Relaxed point defects in MgIn2N2 (R-3m)

Each is one defect in a periodic cell, named by the atoms that it adds and removes. Nearby atoms may have rearranged, and its site needn't be the most stable one. Unless it was free, the lattice is the bulk crystal's, which may come from another functional.

One interstitial O atom (In24Mg12N24O, charge -2), loosely relaxed in r2SCAN:
61
Lattice="-4.9581 8.5877 0 -6.6108 1.9084 -7.6938 -8.2635 0.9542 7.6938" pbc="T T T"
N -9.917 5.729 -6.505
N -8.248 2.865 -6.433
N -11.56 8.605 -6.43
In -6.627 3.819 -5.267
In -9.921 9.534 -5.266
In -9.917 3.819 -5.245
In -11.57 6.685 -5.234
In -8.267 6.676 -5.242
In -13.216 9.548 -5.25
O -9.94 5.74 -3.714
In -9.92 3.818 -2.467
In -6.639 3.821 -2.451
In -11.579 6.685 -2.45
In -8.266 6.68 -2.461
In -13.235 9.532 -2.44
In -9.924 9.51 -2.449
N -6.612 1.906 -1.314
N -3.308 1.897 -1.331
N -11.582 4.761 -1.265
N -8.257 4.766 -1.271
N -4.972 4.773 -1.328
N -9.915 7.643 -1.259
N -6.58 7.649 -1.248
N -13.26 7.653 -1.235
N -14.873 10.457 -1.242
Mg -11.567 2.868 -0.009
Mg -8.269 2.868 -0.01
Mg -4.943 2.872 -0.005
Mg -1.673 2.873 -0.005
Mg -13.226 5.727 -0.005
Mg -9.917 5.73 -0.023
Mg -6.609 5.726 -0.008
Mg -3.305 5.706 -0.002
Mg -14.879 8.588 -0.003
Mg -11.566 8.588 -0.006
Mg -8.269 8.587 -0.006
N -4.978 0.954 1.263
N -13.225 3.821 1.302
N -9.918 3.823 1.293
N -6.617 3.804 1.27
N -14.864 6.665 1.272
N -11.57 6.682 1.296
N -8.261 6.683 1.303
N -13.22 9.549 1.312
N -16.537 9.562 1.273
In -9.926 1.903 2.439
In -6.599 1.915 2.432
In -11.568 4.777 2.429
In -8.253 4.771 2.44
In -13.238 7.634 2.437
In -9.916 7.649 2.438
In -6.587 1.919 5.247
In -11.573 4.769 5.246
In -9.907 1.892 5.254
In -8.247 4.777 5.254
In -13.231 7.648 5.252
In -9.901 7.642 5.253
N -8.255 2.863 6.389
N -9.923 5.718 6.377
N -11.561 8.586 6.392
Mg -13.222 9.541 7.689

One interstitial O atom (In24Mg12N24O), loosely relaxed in r2SCAN:
61
Lattice="-4.9581 8.5877 0 -6.6108 1.9084 -7.6938 -8.2635 0.9542 7.6938" pbc="T T T"
N -9.91 5.831 -6.536
N -8.224 2.863 -6.432
N -11.594 8.612 -6.412
In -6.615 3.854 -5.261
In -8.279 6.696 -5.272
In -13.225 9.558 -5.255
In -11.542 6.679 -5.247
In -9.952 9.545 -5.237
O -9.965 4.753 -3.813
In -6.636 3.84 -2.462
In -11.549 6.646 -2.465
In -8.273 6.641 -2.495
In -13.197 9.541 -2.45
In -9.918 9.538 -2.436
In -9.921 3.808 -2.059
N -6.612 1.93 -1.302
N -3.312 1.918 -1.299
N -4.973 4.787 -1.341
N -9.904 7.615 -1.317
N -6.617 7.646 -1.305
N -13.208 7.659 -1.284
N -14.862 10.437 -1.279
N -11.642 4.8 -1.194
N -8.201 4.806 -1.209
Mg -5.002 2.94 -0.071
Mg -16.474 5.813 -0.084
Mg -8.256 8.521 -0.077
Mg -0.023 0.009 -0.002
Mg -13.22 5.745 0
Mg -6.607 5.747 -0.01
Mg -14.858 8.603 -0.009
Mg -11.569 8.59 -0.004
Mg -8.174 2.843 0.068
Mg -11.677 2.863 0.087
Mg -9.917 5.814 0.062
N -5.003 0.952 1.258
N -13.237 3.833 1.326
N -9.912 3.843 1.289
N -6.587 3.815 1.309
N -14.868 6.71 1.271
N -11.556 6.717 1.324
N -8.273 6.715 1.307
N -16.55 9.588 1.289
N -13.216 9.571 1.308
In -3.304 1.948 2.087
In -9.931 1.93 2.434
In -11.568 4.793 2.442
In -8.251 4.79 2.427
In -13.226 7.664 2.439
In -6.602 1.921 2.47
In -9.911 7.673 2.461
In -9.919 1.919 5.247
In -11.569 4.783 5.24
In -8.225 4.799 5.228
In -13.239 7.655 5.244
In -6.611 1.927 5.274
In -9.931 7.653 5.262
N -8.271 2.891 6.386
N -9.896 5.741 6.351
N -11.582 8.595 6.411
Mg -11.584 6.698 7.682

One interstitial O atom (In24Mg12N24O, charge -1, atomic moments summing to 0.6 μB), loosely relaxed in r2SCAN:
61
Lattice="-4.9581 8.5877 0 -6.6108 1.9084 -7.6938 -8.2635 0.9542 7.6938" pbc="T T T"
N -9.886 5.789 -6.525
N -8.225 2.874 -6.441
N -11.564 8.638 -6.441
In -9.893 3.826 -5.389
In -6.612 3.836 -5.258
In -8.269 6.697 -5.283
In -9.929 9.547 -5.259
In -11.552 6.698 -5.245
In -13.206 9.56 -5.249
O -10.375 5.112 -3.796
In -11.566 6.66 -2.458
In -8.263 6.664 -2.477
In -6.626 3.817 -2.449
In -13.21 9.528 -2.45
In -9.919 9.527 -2.448
In -9.913 3.785 -2.279
N -6.607 1.907 -1.301
N -3.308 1.904 -1.317
N -8.238 4.786 -1.259
N -4.968 4.777 -1.33
N -13.243 7.648 -1.256
N -9.901 7.615 -1.303
N -6.601 7.641 -1.296
N -14.868 10.455 -1.255
N -11.619 4.764 -1.19
Mg -11.6 2.88 0.028
Mg -8.229 2.859 0.026
Mg -4.948 2.9 -0.019
Mg -13.215 5.732 0.005
Mg -6.6 5.747 -0.007
Mg -16.52 5.771 -0.031
Mg -9.921 5.755 0.013
Mg -14.859 8.591 -0.002
Mg -11.567 8.595 -0.006
Mg -8.256 8.566 -0.036
N -4.974 0.977 1.269
N -13.224 3.837 1.318
N -9.9 3.84 1.302
N -6.592 3.824 1.295
N -14.857 6.696 1.289
N -11.553 6.714 1.316
N -8.255 6.71 1.301
N -16.524 9.583 1.281
N -13.211 9.566 1.299
In -9.916 1.925 2.435
In -11.56 4.793 2.435
In -8.241 4.794 2.439
In -13.219 7.655 2.439
In -9.897 7.673 2.449
In -6.601 1.924 2.455
In -11.566 4.775 5.246
In -8.237 4.784 5.246
In -13.222 7.649 5.248
In -9.908 1.912 5.25
In -6.593 1.927 5.269
In -9.91 7.643 5.251
N -8.269 2.874 6.393
N -9.904 5.73 6.364
N -11.564 8.585 6.392
Mg -8.265 0.958 7.684
Mg -11.567 6.68 7.681
